Relaxed surfaces of Fe4PdRh3 (Im-3m)

Miller indices refer to the conventional cell with roughly a = 6.0 Å. A slab's termination, or an adsorbate's site, needn't be the most stable one. Unless it was free, the lattice is the bulk crystal's, which may come from another functional.

A (110) slab (12 Fe, 3 Pd and 9 Rh atoms, net moment 50.2 μB), relaxed in r2SCAN with the first 8 atoms held:
24
Lattice="5.2062 0 0 -1.7354 4.9084 0 0 0 24.967" pbc="T T F"
Pd 0 0 11.421
Fe 2.603 0 11.421
Fe -0.868 2.454 11.421
Rh 1.735 2.454 11.421
Fe 0.868 1.227 13.546
Rh 3.471 1.227 13.546
Rh 0 3.681 13.546
Fe 2.603 3.681 13.546
Fe 2.603 0 7.15
Fe -0.868 2.454 7.15
Pd 1.735 2.454 7.236
Rh 0 0 7.316
Fe 0.868 1.227 9.289
Rh 3.462 1.233 9.301
Rh 0.009 3.675 9.301
Fe 2.603 3.682 9.289
Rh 0 0 15.655
Fe 2.603 0 15.679
Fe -0.868 2.454 15.679
Pd 1.735 2.454 15.702
Rh 3.467 1.23 17.652
Rh 0.004 3.678 17.652
Fe 0.851 1.204 17.876
Fe 2.619 3.704 17.876

A (211) slab (20 Fe, 5 Pd and 15 Rh atoms, net moment 84.7 μB), relaxed in r2SCAN with the first 16 atoms held:
40
Lattice="5.2062 0 0 0 8.5016 0 0 0 25.3839" pbc="T T F"
Fe 0.868 2.125 10.851
Rh 3.471 2.125 10.851
Fe 0.868 6.376 10.851
Rh 3.471 6.376 10.851
Pd 1.735 0 12.078
Fe 4.338 0 12.078
Rh 1.735 4.251 12.078
Fe 4.338 4.251 12.078
Rh 0 2.125 13.306
Fe 2.603 2.125 13.306
Rh 0 6.376 13.306
Fe 2.603 6.376 13.306
Fe 0.868 0 14.533
Rh 3.471 0 14.533
Fe 0.868 4.251 14.533
Pd 3.471 4.251 14.533
Fe 0.748 4.251 7.206
Fe 0.706 0 7.286
Pd 3.3 0 7.259
Rh 3.316 4.251 7.362
Fe 4.276 2.121 8.263
Fe 4.276 6.38 8.263
Rh 1.61 2.126 8.428
Rh 1.61 6.375 8.428
Fe 2.601 0 9.604
Fe 2.596 4.251 9.62
Pd 5.205 4.251 9.647
Rh 5.198 0 9.674
Rh 1.739 2.119 15.716
Fe 4.363 2.094 15.744
Rh 1.739 6.383 15.716
Fe 4.363 6.408 15.744
Rh 0.07 4.251 16.947
Pd 0.053 0 17.107
Fe 2.596 0 17.076
Fe 2.608 4.251 17.09
Rh 3.514 2.131 17.984
Rh 3.514 6.37 17.984
Fe 0.964 2.194 18.115
Fe 0.964 6.308 18.115

A (321) slab (28 Fe, 7 Pd and 21 Rh atoms, net moment 118.3 μB), relaxed in r2SCAN with the first 24 atoms held:
56
Lattice="5.2062 0 0 -1.7354 12.9864 0 0 0 24.7833" pbc="T T F"
Pd 0 2.783 10.383
Fe 2.603 2.783 10.383
Fe -0.868 9.276 10.383
Rh 1.735 9.276 10.383
Fe 0.868 0.464 11.187
Rh 3.471 0.464 11.187
Rh 0 6.957 11.187
Fe 2.603 6.957 11.187
Fe 0.868 4.638 11.99
Rh 3.471 4.638 11.99
Pd 0 11.131 11.99
Fe 2.603 11.131 11.99
Rh 1.735 2.319 12.793
Fe 4.338 2.319 12.793
Fe 0.868 8.812 12.793
Rh 3.471 8.812 12.793
Rh 0 0 13.597
Fe 2.603 0 13.597
Fe -0.868 6.493 13.597
Pd 1.735 6.493 13.597
Rh 0 4.174 14.4
Fe 2.603 4.174 14.4
Fe -0.868 10.667 14.4
Rh 1.735 10.667 14.4
Fe 2.51 5.495 7.281
Fe -1.036 12.059 7.28
Pd 1.562 12.056 7.251
Rh -0.007 5.495 7.418
Fe 0.841 3.2 7.915
Fe 2.544 9.802 7.963
Rh 3.402 3.276 8.128
Rh -0.075 9.807 8.116
Fe 4.322 0.943 8.63
Fe 0.905 7.474 8.652
Pd 3.468 7.484 8.678
Rh 1.673 0.924 8.822
Rh 1.683 5.113 9.63
Fe 4.274 5.13 9.606
Fe 0.858 11.612 9.572
Rh 3.444 11.608 9.632
Pd 3.503 1.817 15.178
Fe 0.897 1.857 15.196
Rh 0.042 8.337 15.164
Fe 2.655 8.362 15.186
Rh 3.524 6.025 15.97
Rh 0.07 12.528 15.968
Fe 0.865 5.957 16.155
Fe 2.619 12.487 16.159
Rh 1.849 3.656 16.665
Fe 0.929 10.236 16.811
Pd 3.573 10.19 16.762
Fe 4.41 3.73 16.857
Rh 0.098 1.451 17.407
Rh 1.756 7.952 17.369
Fe -0.766 7.831 17.5
Fe 2.69 1.398 17.577

A (100) slab (16 Fe, 4 Pd and 12 Rh atoms, net moment 67.3 μB), relaxed in r2SCAN with the first 16 atoms held:
32
Lattice="6.0116 0 0 0 6.0116 0 0 0 24.8602" pbc="T T F"
Rh 0 0 10.176
Rh 3.006 0 10.176
Rh 0 3.006 10.176
Pd 3.006 3.006 10.176
Fe 1.503 1.503 11.679
Fe 4.509 1.503 11.679
Fe 1.503 4.509 11.679
Fe 4.509 4.509 11.679
Pd 0 0 13.182
Rh 3.006 0 13.182
Rh 0 3.006 13.182
Rh 3.006 3.006 13.182
Fe 1.503 1.503 14.684
Fe 4.509 1.503 14.684
Fe 1.503 4.509 14.684
Fe 4.509 4.509 14.684
Pd 0 0 7.126
Rh 3.006 0 7.302
Rh 0 3.006 7.302
Rh 3.006 3.006 7.334
Fe 1.485 1.485 8.596
Fe 4.526 1.485 8.596
Fe 1.485 4.526 8.596
Fe 4.526 4.526 8.596
Rh 0 0 16.076
Rh 3.006 0 16.191
Rh 0 3.006 16.191
Pd 3.006 3.006 16.374
Fe 1.335 1.335 17.67
Fe 4.676 1.335 17.67
Fe 1.335 4.676 17.67
Fe 4.676 4.676 17.67
